Relaxed structures: P63/mmc PtSn(10-10) on Pnma CaZrO3(100)

2 cells of PtSn(10-10) on 1 of CaZrO3(100), with [0001] along [001]; the film is strained by +1.9% and −3.1% in the plane and +1.3% along its normal. The learned potential PET-MAD placed the film on the substrate, for up to three pairs of terminations. DFT then relaxed up to 6 Å on each side of the interface, with the rest of the substrate held and the rest of the film rigid, and the same atoms of each slab alone.

The interface (14 Ca, 42 O, 16 Pt, 16 Sn and 14 Zr atoms), relaxed in r2SCAN+rVV10:
102
Lattice="5.572 0 0 0 7.9986 0 0 0 48" pbc="T T F"
O 3.696 0.136 7.213
O 3.696 3.867 7.208
O 0.54 2.001 7.704
Ca 2.909 6.001 7.887
Zr 5.404 0.099 8.126
Zr 5.404 3.903 8.122
Ca 2.717 2.005 8.164
O 5.246 6 8.167
O 1.7 4.42 9.19
O 1.697 7.573 9.194
O 4.57 0.414 9.889
O 4.569 3.583 9.886
Ca 0.105 6 10.613
O 2.192 2 10.653
Zr 2.747 0.003 10.907
Zr 2.748 3.997 10.908
O 3.389 5.998 11.102
Ca 5.497 2.001 11.298
O 1.116 4.466 12.098
O 1.117 7.531 12.099
O 3.882 0.454 12.664
O 3.882 3.545 12.664
Ca 2.711 5.999 13.512
O 0.597 2 13.575
Zr 0 0 13.814
Zr 0 3.999 13.814
Ca 2.861 2 14.116
O 4.975 5.999 14.053
O 1.69 4.454 14.965
O 1.69 7.544 14.965
O 4.475 0.454 15.546
O 4.475 3.545 15.546
Ca 0.075 5.999 16.395
O 2.189 2 16.458
Zr 2.786 0 16.697
Zr 2.786 3.999 16.697
O 3.383 5.999 16.936
Ca 5.497 2 16.999
O 1.096 4.454 17.848
O 1.096 7.544 17.848
O 3.882 0.454 18.429
O 3.882 3.545 18.429
O 0.597 2 19.341
Ca 2.711 5.999 19.278
Zr 0 0 19.58
Zr 0 3.999 19.58
O 4.975 5.999 19.819
Ca 2.861 2 19.882
O 1.69 4.454 20.73
O 1.69 7.544 20.73
O 4.463 0.465 21.293
O 4.462 3.534 21.292
Ca 0.077 6 22.174
O 2.209 2 22.269
Zr 2.802 4.003 22.455
Zr 2.803 7.995 22.455
Ca 5.49 2.001 22.747
O 3.381 5.999 22.664
O 1.086 4.446 23.608
O 1.088 7.551 23.609
O 3.94 0.397 24.174
O 3.94 3.603 24.173
O 0.552 2 24.951
Ca 2.805 6.001 24.996
Ca 2.762 2 25.388
Zr 0.089 4.013 25.36
Zr 0.088 7.985 25.36
O 5.035 6 25.545
O 1.92 4.229 26.217
O 1.92 7.773 26.218
Pt 4.576 2.004 27.882
Sn 2.843 0.043 28.07
Sn 2.841 3.962 28.07
Pt 1.43 2.002 29.074
Pt 4.2 6.002 29.093
Pt 1.41 6.002 29.196
Sn 5.539 0.08 30.121
Sn 5.538 3.925 30.12
Sn 2.797 2.002 31.311
Sn 2.81 6.002 31.436
Pt 4.201 0.039 32.511
Pt 4.201 3.966 32.511
Pt 1.403 0.009 32.575
Pt 1.403 3.996 32.575
Sn 0.031 2.003 33.793
Sn 0.031 6.002 33.793
Sn 2.818 0.002 34.917
Sn 2.818 4.002 34.917
Pt 1.424 2.001 36.149
Pt 4.21 2 36.148
Pt 1.424 6 36.149
Pt 4.21 6 36.148
Sn 0.032 0.001 37.392
Sn 0.032 4.001 37.392
Sn 2.818 1.997 38.504
Sn 2.818 5.996 38.504
Pt 1.446 3.996 39.701
Pt 4.19 3.994 39.701
Pt 1.446 7.995 39.701
Pt 4.19 7.993 39.701
Sn 0.034 1.997 40.838
Sn 0.034 5.997 40.838

The strained slab of P63/mmc PtSn(10-10) alone (16 Pt and 16 Sn atoms), relaxed in r2SCAN+rVV10:
32
Lattice="5.572 0 0 0 7.9986 0 0 0 26.88" pbc="T T F"
Sn 2.837 0.002 6.967
Sn 2.837 4.002 6.967
Pt 1.443 2.002 8.13
Pt 4.231 2.002 8.13
Pt 1.443 6.001 8.13
Pt 4.231 6.001 8.13
Sn 0.051 0.002 9.247
Sn 0.051 4.002 9.247
Sn 2.837 2.003 10.421
Sn 2.837 6.002 10.421
Pt 1.438 0.003 11.635
Pt 4.235 0.003 11.634
Pt 1.438 4.002 11.635
Pt 4.235 4.002 11.634
Sn 0.051 2.003 12.878
Sn 0.051 6.002 12.878
Sn 2.837 0.003 14.002
Sn 2.837 4.002 14.002
Pt 1.443 2.001 15.234
Pt 4.229 2.001 15.233
Pt 1.443 6 15.234
Pt 4.229 6 15.233
Sn 0.051 0.002 16.476
Sn 0.051 4.001 16.476
Sn 2.838 1.997 17.588
Sn 2.838 5.996 17.588
Pt 1.465 3.996 18.786
Pt 4.209 3.995 18.786
Pt 1.465 7.996 18.786
Pt 4.209 7.994 18.786
Sn 0.053 1.998 19.923
Sn 0.053 5.997 19.923
